Relaxed structures: P-3m1 ZrS2(0001) on I-42m Cu2HgSiTe4(001)

10 cells of ZrS2(0001) on 3 of Cu2HgSiTe4(001), with [1-100] along [100]; the film is strained by −0.1% and −3.9% in the plane and +2.5% along its normal. The learned potential PET-MAD placed the film on the substrate, for up to three pairs of terminations. DFT then relaxed up to 6 Å on each side of the interface, with the rest of the substrate held and the rest of the film rigid, and the same atoms of each slab alone.

The interface (24 Cu, 12 Hg, 80 S, 12 Si, 48 Te and 40 Zr atoms), relaxed in r2SCAN+rVV10:
216
Lattice="6.1213 0 0 0 18.3639 0 0 0 60.48" pbc="T T F"
Cu 3.059 0.046 7.857
Te 4.968 1.529 7.885
Te 1.196 4.625 7.885
Cu 3.059 6.167 7.857
Te 4.968 7.65 7.885
Te 1.196 10.746 7.885
Cu 3.059 12.289 7.857
Te 4.968 13.772 7.885
Te 1.196 16.867 7.885
Hg 3.053 3.045 9.382
Hg 3.053 9.167 9.382
Hg 3.053 15.288 9.382
Si 6.12 -0.002 9.548
Si 6.12 6.12 9.548
Si 6.12 12.241 9.548
Te 1.426 1.411 11.109
Te 4.687 4.707 11.101
Te 1.426 7.532 11.109
Te 4.687 10.828 11.101
Te 1.426 13.653 11.109
Te 4.687 16.949 11.101
Cu 3.061 0 12.454
Cu 0 3.061 12.454
Cu 3.061 6.121 12.454
Cu 0 9.182 12.454
Cu 3.061 12.243 12.454
Cu 0 15.303 12.454
Te 4.463 1.658 13.804
Te 1.659 4.463 13.804
Te 4.463 7.78 13.804
Te 1.659 10.584 13.804
Te 4.463 13.901 13.804
Te 1.659 16.705 13.804
Hg 0 0 15.402
Si 3.061 3.061 15.402
Hg 0 6.121 15.402
Si 3.061 9.182 15.402
Hg 0 12.243 15.402
Si 3.061 15.303 15.402
Te 1.659 1.658 17
Te 4.463 4.463 17
Te 1.659 7.78 17
Te 4.463 10.584 17
Te 1.659 13.901 17
Te 4.463 16.705 17
Cu 3.061 0 18.35
Cu 0 3.061 18.35
Cu 3.061 6.121 18.35
Cu 0 9.182 18.35
Cu 3.061 12.243 18.35
Cu 0 15.303 18.35
Te 4.719 1.402 19.701
Te 1.402 4.719 19.701
Te 4.719 7.523 19.701
Te 1.402 10.84 19.701
Te 4.719 13.645 19.701
Te 1.402 16.962 19.701
Si 0 0 21.299
Hg 3.061 3.061 21.299
Si 0 6.121 21.299
Hg 3.061 9.182 21.299
Si 0 12.243 21.299
Hg 3.061 15.303 21.299
Te 1.402 1.402 22.896
Te 4.719 4.719 22.896
Te 1.402 7.523 22.896
Te 4.719 10.84 22.896
Te 1.402 13.645 22.896
Te 4.719 16.962 22.896
Cu 3.061 0 24.247
Cu 0 3.061 24.247
Cu 3.061 6.121 24.247
Cu 0 9.182 24.247
Cu 3.061 12.243 24.247
Cu 0 15.303 24.247
Te 4.473 1.643 25.582
Te 1.616 4.489 25.577
Te 4.499 7.756 25.583
Te 1.649 10.597 25.606
Te 4.501 13.865 25.598
Te 1.637 16.724 25.583
Si 3.026 3.051 27.127
Si 3.068 15.303 27.132
Si 3.085 9.174 27.155
Hg 0.008 0.012 27.288
Hg 6.114 6.119 27.32
Hg 6.109 12.208 27.336
Te 4.244 4.554 28.744
Te 1.729 1.639 28.795
Te 1.881 7.646 28.763
Te 4.4 10.549 28.845
Te 1.819 13.825 28.766
Te 4.324 16.792 28.755
Cu 6.103 15.275 29.646
Cu 0.065 3.292 29.69
Cu 6.025 8.84 29.725
S 6.056 4.103 31.834
S 6.005 7.874 31.819
S 6.037 0.454 31.9
S 3.003 2.298 31.935
S 2.993 5.977 31.876
S 2.954 9.679 31.932
S 6.024 11.512 31.925
S 6.027 15.152 31.913
S 2.976 13.325 31.975
S 2.977 16.984 31.953
Zr 0.917 5.982 33.3
Zr 3.987 0.466 33.413
Zr 0.939 2.293 33.401
Zr 3.976 4.143 33.396
Zr 3.946 7.827 33.368
Zr 0.908 9.669 33.41
Zr 3.971 11.493 33.441
Zr 0.92 13.319 33.446
Zr 3.964 15.162 33.449
Zr 0.922 17.006 33.417
S 1.905 4.177 34.828
S 4.999 5.989 34.811
S 1.883 7.785 34.826
S 1.914 0.479 34.884
S 4.993 2.322 34.866
S 4.961 9.626 34.876
S 1.894 11.473 34.905
S 4.974 13.323 34.913
S 1.895 15.168 34.902
S 4.983 17.002 34.895
S 5.951 0.469 37.826
S 2.89 2.305 37.826
S 5.951 4.141 37.826
S 2.89 5.978 37.826
S 5.951 7.814 37.826
S 2.89 9.651 37.826
S 5.951 11.487 37.826
S 2.89 13.323 37.826
S 5.951 15.16 37.826
S 2.89 16.996 37.826
Zr 3.894 0.469 39.303
Zr 0.833 2.305 39.303
Zr 3.894 4.142 39.303
Zr 0.833 5.978 39.303
Zr 3.894 7.815 39.303
Zr 0.833 9.651 39.303
Zr 3.894 11.487 39.303
Zr 0.833 13.324 39.303
Zr 3.894 15.16 39.303
Zr 0.833 16.997 39.303
S 1.833 0.47 40.78
S 4.894 2.306 40.78
S 1.833 4.142 40.78
S 4.894 5.979 40.78
S 1.833 7.815 40.78
S 4.894 9.652 40.78
S 1.833 11.488 40.78
S 4.894 13.324 40.78
S 1.833 15.161 40.78
S 4.894 16.997 40.78
S 5.951 0.469 43.829
S 2.89 2.305 43.829
S 5.951 4.141 43.829
S 2.89 5.978 43.829
S 5.951 7.814 43.829
S 2.89 9.651 43.829
S 5.951 11.487 43.829
S 2.89 13.323 43.829
S 5.951 15.16 43.829
S 2.89 16.996 43.829
Zr 3.894 0.469 45.306
Zr 0.833 2.305 45.306
Zr 3.894 4.142 45.306
Zr 0.833 5.978 45.306
Zr 3.894 7.815 45.306
Zr 0.833 9.651 45.306
Zr 3.894 11.487 45.306
Zr 0.833 13.324 45.306
Zr 3.894 15.16 45.306
Zr 0.833 16.997 45.306
S 1.833 0.47 46.783
S 4.894 2.306 46.783
S 1.833 4.142 46.783
S 4.894 5.979 46.783
S 1.833 7.815 46.783
S 4.894 9.652 46.783
S 1.833 11.488 46.783
S 4.894 13.324 46.783
S 1.833 15.161 46.783
S 4.894 16.997 46.783
S 5.892 0.47 49.726
S 2.832 2.306 49.726
S 5.892 4.142 49.726
S 2.832 5.979 49.726
S 5.892 7.815 49.726
S 2.832 9.652 49.726
S 5.892 11.488 49.726
S 2.832 13.324 49.726
S 5.892 15.161 49.726
S 2.832 16.997 49.726
Zr 3.834 0.462 51.197
Zr 0.773 2.299 51.197
Zr 3.834 4.135 51.197
Zr 0.773 5.971 51.197
Zr 3.834 7.808 51.197
Zr 0.773 9.644 51.197
Zr 3.834 11.481 51.197
Zr 0.773 13.317 51.197
Zr 3.834 15.153 51.197
Zr 0.773 16.99 51.197
S 1.776 0.471 52.674
S 4.836 2.307 52.674
S 1.776 4.143 52.674
S 4.836 5.98 52.674
S 1.776 7.816 52.674
S 4.836 9.652 52.674
S 1.776 11.489 52.674
S 4.836 13.325 52.674
S 1.776 15.162 52.674
S 4.836 16.998 52.674

The strained slab of P-3m1 ZrS2(0001) alone (80 S and 40 Zr atoms), relaxed in r2SCAN+rVV10:
120
Lattice="6.1213 0 0 0 18.3639 0 0 0 34.56" pbc="T T F"
S 6.043 0.46 6.904
S 2.982 2.297 6.905
S 6.042 4.132 6.904
S 2.983 5.969 6.904
S 6.043 7.806 6.904
S 2.982 9.643 6.905
S 6.043 11.479 6.905
S 2.982 13.315 6.905
S 6.043 15.151 6.904
S 2.982 16.988 6.904
Zr 3.981 0.459 8.379
Zr 0.921 2.296 8.379
Zr 3.981 4.132 8.38
Zr 0.92 5.968 8.375
Zr 3.981 7.805 8.379
Zr 0.921 9.641 8.378
Zr 3.981 11.478 8.38
Zr 0.921 13.314 8.379
Zr 3.981 15.15 8.377
Zr 0.92 16.987 8.378
S 1.922 0.46 9.853
S 4.983 2.296 9.854
S 1.921 4.134 9.853
S 4.983 5.97 9.853
S 1.921 7.805 9.852
S 4.982 9.642 9.853
S 1.922 11.479 9.853
S 4.982 13.316 9.853
S 1.922 15.152 9.853
S 4.982 16.988 9.853
S 5.963 0.453 12.791
S 2.902 2.289 12.791
S 5.963 4.126 12.791
S 2.902 5.962 12.791
S 5.963 7.798 12.791
S 2.902 9.635 12.791
S 5.963 11.471 12.791
S 2.902 13.307 12.791
S 5.963 15.144 12.791
S 2.902 16.98 12.791
Zr 3.906 0.453 14.269
Zr 0.845 2.29 14.269
Zr 3.906 4.126 14.269
Zr 0.845 5.962 14.269
Zr 3.906 7.799 14.269
Zr 0.845 9.635 14.269
Zr 3.906 11.472 14.269
Zr 0.845 13.308 14.269
Zr 3.906 15.144 14.269
Zr 0.845 16.981 14.269
S 1.845 0.454 15.745
S 4.906 2.29 15.745
S 1.845 4.127 15.745
S 4.906 5.963 15.745
S 1.845 7.799 15.745
S 4.906 9.636 15.745
S 1.845 11.472 15.745
S 4.906 13.309 15.745
S 1.845 15.145 15.745
S 4.906 16.981 15.745
S 5.963 0.453 18.794
S 2.902 2.289 18.794
S 5.963 4.126 18.794
S 2.902 5.962 18.794
S 5.963 7.798 18.794
S 2.902 9.635 18.794
S 5.963 11.471 18.794
S 2.902 13.307 18.794
S 5.963 15.144 18.794
S 2.902 16.98 18.794
Zr 3.906 0.453 20.271
Zr 0.845 2.29 20.271
Zr 3.906 4.126 20.271
Zr 0.845 5.962 20.271
Zr 3.906 7.799 20.271
Zr 0.845 9.635 20.271
Zr 3.906 11.472 20.271
Zr 0.845 13.308 20.271
Zr 3.906 15.144 20.271
Zr 0.845 16.981 20.271
S 1.845 0.454 21.748
S 4.906 2.29 21.748
S 1.845 4.127 21.748
S 4.906 5.963 21.748
S 1.845 7.799 21.748
S 4.906 9.636 21.748
S 1.845 11.472 21.748
S 4.906 13.309 21.748
S 1.845 15.145 21.748
S 4.906 16.981 21.748
S 5.904 0.454 24.691
S 2.844 2.29 24.691
S 5.904 4.126 24.691
S 2.844 5.963 24.691
S 5.904 7.799 24.691
S 2.844 9.636 24.691
S 5.904 11.472 24.691
S 2.844 13.308 24.691
S 5.904 15.145 24.691
S 2.844 16.981 24.691
Zr 3.846 0.447 26.162
Zr 0.785 2.283 26.162
Zr 3.846 4.119 26.162
Zr 0.785 5.956 26.162
Zr 3.846 7.792 26.162
Zr 0.785 9.628 26.162
Zr 3.846 11.465 26.162
Zr 0.785 13.301 26.162
Zr 3.846 15.138 26.162
Zr 0.785 16.974 26.162
S 1.788 0.455 27.639
S 4.848 2.291 27.639
S 1.788 4.127 27.639
S 4.848 5.964 27.639
S 1.788 7.8 27.639
S 4.848 9.637 27.639
S 1.788 11.473 27.639
S 4.848 13.309 27.639
S 1.788 15.146 27.639
S 4.848 16.982 27.639
